Relaxed structures from a DFT study of perovskite CaTiO3 with 1 Sc for Ti and 1 Nb for Ti in 8 formula units; lowest arrangement found, stress-free

They can include metastable forms, forms that only their symmetry keeps from distorting, and reference structures, such as a clean host or a free molecule. Many lattices were held, and may come from another functional. Learned potentials proposed many of the starting structures, and made any amorphous part.

A crystal, started in the perovskite structure (8 Ca, 1 Nb, 24 O, 1 Sc and 6 Ti atoms), loosely relaxed in PBEsol with the lattice free:
40
Lattice="7.677 0.0038 -0.0876 0.0038 7.6617 -0.0034 -0.0877 -0.0034 7.6745" pbc="T T T"
O 2.253 2.283 -0.024
O 2.254 5.312 0.05
Ca 7.466 7.637 0.067
Ca 3.78 7.651 0.222
O 1.726 7.655 1.44
O 7.657 5.451 1.495
O -0.012 2.203 1.58
O 5.411 3.818 1.632
Ti 5.812 1.944 1.863
Ti 1.97 1.956 1.916
Ti 1.897 5.805 1.869
Ti 5.753 5.759 1.865
O 6.089 7.659 2.031
O 3.821 1.599 2.173
O 3.845 6.03 2.18
O 2.103 3.777 2.329
Ca 0.075 3.877 3.572
Ca 4.062 3.868 3.618
O 6.06 2.205 3.744
O 6.064 5.458 3.734
O 1.561 6.11 3.726
O 1.575 1.499 3.793
Ca 3.622 7.607 3.882
Ca 7.457 7.615 3.938
O 5.44 0.001 5.296
O 3.795 2.3 5.358
O 3.87 5.346 5.36
O 1.359 3.75 5.46
Nb 1.888 1.905 5.725
Ti 5.73 1.944 5.722
Sc 1.876 5.733 5.729
Ti 5.692 5.801 5.698
O 2.382 0.044 5.997
O 5.979 3.785 6.039
O 7.551 6.107 5.998
O -0.058 1.492 6.062
Ca 3.966 3.88 7.43
O 5.36 1.607 7.579
Ca 0.133 3.887 7.565
O 5.347 6.021 7.601

A crystal, started in the perovskite structure (8 Ca, 1 Nb, 24 O, 1 Sc and 6 Ti atoms), relaxed in PBEsol with the lattice free:
40
Lattice="7.6778 -0.0913 -0.0087 -0.0913 7.693 0.0046 -0.0087 0.0047 7.6471" pbc="T T T"
O 2.14 2.376 0.005
Ca 4.077 3.676 0.023
O 5.97 6.041 0.012
Ca 3.969 7.363 0.024
Ca 0.147 7.485 0.046
Ca 0.094 3.647 0.059
O 1.462 5.495 0.08
O 2.256 0.018 1.536
O -0.004 1.629 1.566
O 6.043 3.768 1.617
O 3.825 5.408 1.58
Ti 1.978 1.834 1.878
Ti 5.807 1.831 1.921
Ti 1.832 5.666 1.933
Ti 5.695 5.669 1.919
O 5.486 -0.064 2.18
O 3.828 2.182 2.23
O 1.587 3.818 2.278
O -0.046 6.075 2.254
O 2.328 6.008 3.744
Ca 7.438 -0.011 3.804
Ca 3.777 0.117 3.76
O 1.693 1.425 3.807
O 6.141 2.041 3.806
Ca 3.622 3.984 3.779
Ca 7.464 3.967 3.802
O 5.49 5.353 3.807
O 1.522 3.76 5.319
O 5.424 -0.033 5.434
O 3.848 2.25 5.381
O 7.562 6.065 5.404
Nb 1.916 1.894 5.715
Sc 1.88 5.749 5.73
Ti 5.736 1.784 5.752
Ti 5.741 5.622 5.77
O 6.109 3.765 6.021
O -0.012 1.558 6.078
O 3.879 5.361 6.08
O 2.332 0.05 6.152
O 5.355 1.658 7.629

A crystal, started in the perovskite structure (8 Ca, 1 Nb, 24 O, 1 Sc and 6 Ti atoms), relaxed in r2SCAN+rVV10 with the lattice free:
40
Lattice="7.6861 -0.0819 -0.0074 -0.082 7.6995 0.0039 -0.0074 0.0039 7.6611" pbc="T T T"
O 2.144 2.373 0.008
Ca 4.08 3.691 0.022
O 5.98 6.037 0.013
Ca 3.98 7.386 0.023
Ca 0.146 7.495 0.047
Ca 0.091 3.66 0.057
O 1.477 5.5 0.081
O 2.256 0.021 1.544
O -0.001 1.629 1.581
O 6.05 3.777 1.633
O 3.832 5.421 1.589
Ti 1.978 1.842 1.886
Ti 5.809 1.84 1.919
Ti 1.857 5.676 1.931
Ti 5.72 5.686 1.919
O 3.838 2.183 2.232
O -0.043 6.075 2.247
O 5.413 7.64 2.181
O 1.599 3.821 2.278
O 2.318 6.015 3.75
Ca 7.462 -0.004 3.806
Ca 3.787 0.108 3.77
O 1.703 1.435 3.817
O 6.144 2.045 3.818
Ca 3.643 3.987 3.788
Ca 7.483 3.974 3.807
O 5.5 5.379 3.814
O 1.526 3.761 5.338
O 3.857 2.257 5.402
O 7.576 6.076 5.421
O 5.429 -0.027 5.458
Nb 1.924 1.897 5.729
Sc 1.888 5.754 5.742
Ti 5.752 1.8 5.756
Ti 5.751 5.642 5.771
O 6.119 3.774 6.023
O -0.009 1.557 6.086
O 3.89 5.368 6.08
O 2.334 0.052 6.155
O 5.375 1.67 7.647

A crystal, started in the perovskite structure (8 Ca, 1 Nb, 24 O, 1 Sc and 6 Ti atoms), relaxed in LDA with the lattice free:
40
Lattice="7.6053 -0.0977 -0.0079 -0.0979 7.6055 0.0043 -0.008 0.0043 7.5719" pbc="T T T"
O 2.136 2.357 0.008
Ca 4.053 3.634 0.018
O 5.904 5.969 0.012
Ca 3.931 7.278 0.022
Ca 0.142 7.391 0.046
Ca 0.084 3.593 0.059
O 1.418 5.416 0.074
O 2.247 -0.001 1.513
O 0.016 1.594 1.551
O 5.996 3.715 1.601
O 3.777 5.332 1.555
Ti 1.895 1.823 1.877
Ti 5.689 1.822 1.908
Ti 1.839 5.627 1.9
Ti 5.653 5.615 1.894
O 3.813 2.15 2.227
O -0.055 6.01 2.236
O 5.335 7.53 2.179
O 1.573 3.759 2.261
Ca 3.731 0.127 3.728
Ca 3.565 3.94 3.741
O 2.303 5.937 3.708
Ca 7.36 -0.003 3.76
O 1.683 1.387 3.769
O 6.11 2.014 3.779
Ca 7.389 3.939 3.756
O 5.422 5.271 3.771
O 1.497 3.711 5.243
O 3.821 2.22 5.318
O 7.485 5.988 5.337
O 5.369 -0.052 5.377
Ti 5.694 1.79 5.686
Nb 1.903 1.871 5.677
Ti 5.667 5.587 5.688
Sc 1.854 5.675 5.675
O -0.008 1.528 6.036
O 6.049 3.706 5.972
O 3.83 5.278 6.024
O 2.321 0.036 6.101
O 5.308 1.627 7.564
